Relaxed point defects in AgCuHgSiSe4 (I-4)

Each is one defect in a periodic cell, named by the atoms that it adds and removes. Nearby atoms may have rearranged, and its site needn't be the most stable one. Unless it was free, the lattice is the bulk crystal's, which may come from another functional.

One interstitial Se atom (Ag6Cu6Hg6Se25Si6), loosely relaxed in r2SCAN:
49
Lattice="2.9323 -8.797 -5.6034 2.9323 8.797 -5.6034 8.797 -2.9323 5.6034" pbc="T T T"
Hg 5.834 -3.073 -8.333
Si 8.681 -0.164 -8.344
Se 4.271 -4.777 -6.994
Se 7.31 -1.346 -6.95
Se 4.43 1.299 -7.024
Cu 5.801 -5.975 -5.602
Ag 2.949 -2.989 -5.611
Cu 5.868 0.017 -5.617
Ag 8.7 3 -5.557
Cu 5.759 5.768 -5.581
Ag 8.844 -2.986 -5.494
Se 6.797 -4.183 -4.344
Se 4.662 -7.546 -4.202
Se 10.592 -1.564 -4.197
Se 4.591 -1.485 -4.209
Se 7.066 1.501 -4.159
Se 4.625 4.202 -4.173
Se 12.968 -4.34 -4.14
Se 8.869 -7.469 -3.052
Hg 8.88 -4.936 -2.97
Hg 3.04 -5.849 -2.879
Si 5.77 -2.856 -2.817
Si 11.863 -2.853 -2.793
Hg 8.852 -0.024 -2.756
Si 5.851 2.866 -2.775
Hg 8.841 5.756 -2.76
Hg 2.97 -0.074 -2.681
Se 10.362 -10.053 -1.45
Se 4.438 -4.089 -1.406
Se 1.358 -1.806 -1.384
Se 7.214 -1.739 -1.418
Se 10.391 1.746 -1.434
Se 7.231 4.087 -1.365
Se 6.984 -7.744 -1.253
Se 10.552 -3.947 -1.276
Se 4.491 1.715 -1.337
Cu 8.788 -8.819 -0.068
Cu 8.765 -2.91 -0.033
Ag 5.662 -0.162 0.024
Ag 11.674 -0.057 -0.01
Cu 8.883 3.015 -0.026
Ag 11.691 5.821 -0.042
Se 7.982 1.058 1.039
Se 10 -7.301 1.341
Se 7.633 -4.525 1.351
Se 10.121 -1.578 1.442
Se 4.014 -1.576 1.499
Si 8.841 -5.908 2.74
Si 8.902 -0.157 2.725

One interstitial Se atom (Ag6Cu6Hg6Se25Si6, charge +2), relaxed in r2SCAN:
49
Lattice="2.9323 -8.797 -5.6034 2.9323 8.797 -5.6034 8.797 -2.9323 5.6034" pbc="T T T"
Ag 5.945 -0.093 -11.01
Hg 5.854 2.958 -8.258
Se 4.196 -4.67 -7.188
Se 7.512 -1.083 -7.038
Se 4.222 1.23 -6.952
Cu 5.78 -5.79 -5.753
Ag 8.872 -2.938 -5.668
Cu 5.868 0.023 -5.695
Ag 8.732 2.963 -5.59
Ag 2.888 2.807 -5.307
Se 5.092 3.948 -4.516
Se 12.635 -4.05 -4.353
Se 6.998 -4.253 -4.334
Se 4.664 -1.558 -4.303
Se 4.692 -7.318 -4.202
Se 10.445 -1.441 -4.182
Se 7.183 1.383 -4.183
Hg 3.907 6.412 -3.575
Si 5.829 -2.929 -2.869
Hg 2.996 -0.051 -2.89
Si 5.97 -8.65 -2.799
Hg 8.666 -5.686 -2.825
Si 11.581 -2.839 -2.771
Si 5.984 2.76 -2.81
Hg 8.715 -0.136 -2.73
Hg 8.739 5.76 -2.614
Se 4.41 1.743 -1.478
Se 7.296 -7.475 -1.373
Se 4.467 -4.06 -1.4
Se 10.317 -4.15 -1.383
Se 7.171 -1.829 -1.36
Se 1.386 -1.676 -1.42
Se 10.419 1.671 -1.386
Se 7.274 3.931 -1.295
Se 10.288 -10.096 -1.24
Ag 5.744 -0.038 -0.137
Cu 8.765 -8.742 0
Ag 11.716 -5.943 0.003
Cu 8.68 -3.083 -0.014
Cu 2.9 -2.777 0.038
Cu 8.842 2.72 0.225
Se 9.995 -7.261 1.429
Se 9.801 -1.557 1.441
Se 7.517 -4.524 1.485
Se 4.191 -1.374 1.499
Se 7.331 1.265 1.478
Se 10.636 1.857 1.636
Si 8.808 -5.863 2.81
Si 8.56 -0.161 2.813

One interstitial Se atom (Ag6Cu6Hg6Se25Si6, charge +1, atomic moments summing to 0.8 μB), loosely relaxed in r2SCAN:
49
Lattice="2.9323 -8.797 -5.6034 2.9323 8.797 -5.6034 8.797 -2.9323 5.6034" pbc="T T T"
Ag 6.007 -0.072 -11
Hg 5.85 2.964 -8.234
Se 4.153 -4.731 -7.107
Se 7.53 -1.087 -7.039
Se 4.232 1.213 -6.995
Cu 5.825 -5.79 -5.738
Ag 8.904 -2.931 -5.696
Cu 5.864 0.006 -5.722
Ag 8.675 2.944 -5.583
Ag 2.893 2.746 -5.289
Se 5.108 3.967 -4.552
Se 12.618 -3.977 -4.467
Se 7.032 -4.24 -4.33
Se 4.665 -1.559 -4.307
Se 4.726 -7.301 -4.182
Se 10.392 -1.4 -4.164
Se 7.161 1.344 -4.171
Hg 3.835 6.416 -3.562
Si 5.84 -2.926 -2.875
Hg 2.982 -0.033 -2.904
Si 5.991 2.793 -2.854
Si 5.984 -8.656 -2.796
Hg 8.701 -5.71 -2.823
Si 11.602 -2.826 -2.845
Si 11.719 2.91 -2.788
Hg 8.73 -0.084 -2.652
Hg 8.752 5.72 -2.618
Se 4.413 1.766 -1.519
Se 7.293 -7.467 -1.364
Se 10.334 -4.125 -1.418
Se 4.467 -4.037 -1.408
Se 7.153 -1.808 -1.355
Se 1.382 -1.684 -1.437
Se 10.444 1.655 -1.347
Se 7.28 3.913 -1.302
Se 10.262 -10.115 -1.247
Cu 8.668 -3.095 -0.054
Ag 5.718 0.006 -0.14
Cu 8.757 -8.751 0.004
Ag 11.687 -5.914 0.004
Cu 2.879 -2.741 0.069
Cu 8.905 2.707 0.24
Se 9.991 -7.264 1.429
Se 9.762 -1.582 1.446
Se 7.517 -4.56 1.456
Se 4.209 -1.368 1.504
Se 7.348 1.258 1.466
Se 10.632 1.829 1.8
Si 8.539 -0.187 2.818
